Relaxed structures: Y3NiIn5

One point defect at a time was put into Y3NiIn5: Y vacancy; In vacancy (12-fold site). The perfect cell has 27 atoms. Its lattice was held, and the atoms relaxed.

Y3NiIn5 (P31m), relaxed in r2SCAN:
{"group": "P31m", "cell": {"a": 7.434, "c": 4.413}, "sites": [["In", "2b", "1/3", "2/3", 0.5002], ["In", "3c", 0, 0.7645, 0.4999], ["Ni", "1a", 0, 0, 0.9999], ["Y", "3c", 0, 0.3916, 0]]}

Y3NiIn5 (P31m), relaxed in PBEsol:
{"group": "P31m", "cell": {"a": 7.367, "c": 4.352}, "sites": [["In", "2b", "1/3", "2/3", 0.4998], ["In", "3c", 0, 0.2359, 0.5002], ["Ni", "1a", 0, 0, 0.0001], ["Y", "3c", 0, 0.6072, 0]]}

Y3NiIn5 (P31m), relaxed in r2SCAN+rVV10:
{"group": "P31m", "cell": {"a": 7.397, "c": 4.396}, "sites": [["In", "2b", "1/3", "2/3", 0.4998], ["In", "3c", 0, 0.2356, 0.5001], ["Ni", "1a", 0, 0, 0.0001], ["Y", "3c", 0, 0.6075, 0]]}

A neutral Y vacancy in Y3NiIn5 (P31m), 27-atom cell, relaxed in r2SCAN:
26
Lattice="-7.4338 0 -4.4131 3.7169 6.4378 -4.4131 3.7169 -6.4378 -4.4131" pbc="T T T"
In 0.882 -1.513 -11.113
In 0.882 1.513 -11.113
In -1.743 0 -11.016
Y 2.932 0 -8.876
Y -1.488 -2.484 -8.792
Ni 0.03 0 -8.843
Ni 7.277 0 -8.815
Y -1.488 2.484 -8.792
In 0.01 -4.356 -6.765
In 0.01 4.356 -6.765
In 3.715 -2.138 -6.618
In 0.888 -1.521 -6.635
In -1.731 0 -6.568
In 0.888 1.521 -6.635
In 3.715 2.138 -6.618
In -3.741 -2.101 -6.48
In -3.741 2.101 -6.48
Y -1.396 -2.567 -4.451
Y -1.396 2.567 -4.451
Y 2.223 -3.881 -4.408
Ni 0.037 0 -4.409
Y 2.914 0 -4.369
Y 2.223 3.881 -4.408
In -1.718 0 -2.274
In 0.882 -1.499 -2.105
In 0.882 1.499 -2.105

A neutral Y vacancy in Y3NiIn5 (P31m), 27-atom cell, relaxed in PBEsol:
26
Lattice="-7.3672 0 -4.352 3.6836 6.3801 -4.352 3.6836 -6.3801 -4.352" pbc="T T T"
In 0.867 -1.509 -10.953
In 0.867 1.509 -10.953
In -1.733 0 -10.865
Y 2.925 0 -8.762
Y -1.491 -2.444 -8.66
Ni 0.035 0 -8.723
Ni 7.209 0 -8.691
Y -1.491 2.444 -8.66
In 0.01 -4.33 -6.71
In 0.01 4.33 -6.71
In 0.883 -1.512 -6.553
In 0.883 1.512 -6.553
In 3.681 -2.114 -6.522
In -1.712 0 -6.466
In 3.681 2.114 -6.522
In -3.715 -2.069 -6.355
In -3.715 2.069 -6.355
Y -1.362 -2.568 -4.4
Y -1.362 2.568 -4.4
Y 2.196 -3.838 -4.346
Ni 0.05 0 -4.348
Y 2.891 0 -4.303
Y 2.196 3.838 -4.346
In -1.699 0 -2.249
In 0.868 -1.492 -2.073
In 0.868 1.492 -2.073

A neutral Y vacancy in Y3NiIn5 (P31m), 27-atom cell, relaxed in r2SCAN+rVV10:
26
Lattice="-7.3971 0 -4.3955 3.6985 6.406 -4.3955 3.6985 -6.406 -4.3955" pbc="T T T"
In 0.877 -1.508 -11.067
In 0.877 1.508 -11.067
In -1.734 0 -10.973
Y -1.488 -2.474 -8.755
Ni 0.031 0 -8.809
Y 2.925 0 -8.842
Ni 7.248 0 -8.779
Y -1.488 2.474 -8.755
In 0.009 -4.339 -6.745
In 0.009 4.339 -6.745
In 3.697 -2.127 -6.592
In 0.884 -1.515 -6.611
In 0.884 1.515 -6.611
In 3.697 2.127 -6.592
In -1.723 0 -6.539
In -3.724 -2.086 -6.447
In -3.724 2.086 -6.447
Y 2.207 -3.853 -4.39
Y -1.389 -2.562 -4.435
Ni 0.042 0 -4.392
Y 2.907 0 -4.351
Y -1.389 2.562 -4.435
Y 2.207 3.853 -4.39
In -1.709 0 -2.266
In 0.877 -1.492 -2.097
In 0.877 1.492 -2.097

A neutral In vacancy (12-fold site) in Y3NiIn5 (P31m), 27-atom cell, relaxed in r2SCAN:
26
Lattice="-7.4338 0 -4.4131 3.7169 6.4378 -4.4131 3.7169 -6.4378 -4.4131" pbc="T T T"
Ni 0.142 0 -13.148
In -1.72 0 -11.065
In 0.912 -1.553 -10.981
In 0.912 1.553 -10.981
Y -1.476 -2.539 -8.794
Ni -0.032 0 -8.828
Y 2.902 0 -8.804
Y -1.476 2.539 -8.794
In 0.85 -1.54 -6.662
In 0.85 1.54 -6.662
In 0.114 -4.411 -6.625
In 3.712 -2.165 -6.615
In -3.795 -2.139 -6.624
In -1.786 0 -6.575
In -3.795 2.139 -6.624
In 3.712 2.165 -6.615
In 0.114 4.411 -6.625
Ni 0.132 0 -4.498
Y 2.275 -3.963 -4.415
Y -1.441 -2.498 -4.447
Y -4.551 0 -4.413
Y 2.895 0 -4.432
Y -1.441 2.498 -4.447
Y 2.275 3.963 -4.415
In 0.734 -1.443 -2.215
In 0.734 1.443 -2.215

A neutral In vacancy (12-fold site) in Y3NiIn5 (P31m), 27-atom cell, relaxed in PBEsol:
26
Lattice="-7.3672 0 -4.352 3.6836 6.3801 -4.352 3.6836 -6.3801 -4.352" pbc="T T T"
Ni 0.125 0 -12.968
In -1.711 0 -10.9
In 0.91 -1.539 -10.825
In 0.91 1.539 -10.825
Y -1.463 -2.53 -8.67
Ni -0.031 0 -8.701
Y 2.879 0 -8.67
Y -1.463 2.53 -8.67
In 0.844 -1.539 -6.571
In 0.844 1.539 -6.571
In 0.136 -4.403 -6.54
In -3.761 -2.118 -6.533
In 3.68 -2.145 -6.519
In -1.77 0 -6.492
In -3.761 2.118 -6.533
In 3.68 2.145 -6.519
In 0.136 4.403 -6.54
Y -1.423 -2.49 -4.398
Y -4.518 0 -4.368
Ni 0.111 0 -4.435
Y 2.869 0 -4.369
Y -1.423 2.49 -4.398
Y 2.251 -3.921 -4.346
Y 2.251 3.921 -4.346
In 0.719 -1.435 -2.187
In 0.719 1.435 -2.187

A neutral In vacancy (12-fold site) in Y3NiIn5 (P31m), 27-atom cell, relaxed in r2SCAN+rVV10:
26
Lattice="-7.3971 0 -4.3955 3.6985 6.406 -4.3955 3.6985 -6.406 -4.3955" pbc="T T T"
Ni 0.139 0 -13.097
In -1.713 0 -11.018
In 0.908 -1.545 -10.936
In 0.908 1.545 -10.936
Y -1.471 -2.536 -8.759
Ni -0.032 0 -8.792
Y 2.895 0 -8.766
Y -1.471 2.536 -8.759
In 0.116 -4.395 -6.6
In 3.694 -2.155 -6.588
In -3.776 -2.128 -6.599
In 0.846 -1.535 -6.636
In -1.777 0 -6.552
In 0.846 1.535 -6.636
In -3.776 2.128 -6.599
In 3.694 2.155 -6.588
In 0.116 4.395 -6.6
Ni 0.125 0 -4.479
Y 2.259 -3.938 -4.397
Y -1.435 -2.491 -4.431
Y -4.522 0 -4.399
Y 2.888 0 -4.414
Y -1.435 2.491 -4.431
Y 2.259 3.938 -4.397
In 0.73 -1.437 -2.206
In 0.73 1.437 -2.206
